Relaxed crystal structures

ZrMnSi (Pnma), relaxed in PBE:
{"group": "Pnma", "cell": {"a": 6.515, "b": 3.818, "c": 7.594}, "sites": [["Zr", "4c", 0.0216, 0.25, 0.1803], ["Mn", "4c", 0.1471, 0.25, 0.5628], ["Si", "4c", 0.2761, 0.25, 0.8779]]}

VMnGe (Pnma), relaxed in r2SCAN:
{"group": "Pnma", "cell": {"a": 6.185, "b": 3.598, "c": 7.684}, "sites": [["V", "4c", 0.054, 0.25, 0.1984], ["Mn", "4c", 0.1375, 0.25, 0.5689], ["Ge", "4c", 0.2289, 0.25, 0.8795]]}

NbMnGe (Pnma), relaxed in r2SCAN:
{"group": "Pnma", "cell": {"a": 6.455, "b": 3.63, "c": 7.711}, "sites": [["Nb", "4c", 0.0411, 0.25, 0.1773], ["Mn", "4c", 0.1368, 0.25, 0.5632], ["Ge", "4c", 0.2559, 0.25, 0.8715]]}
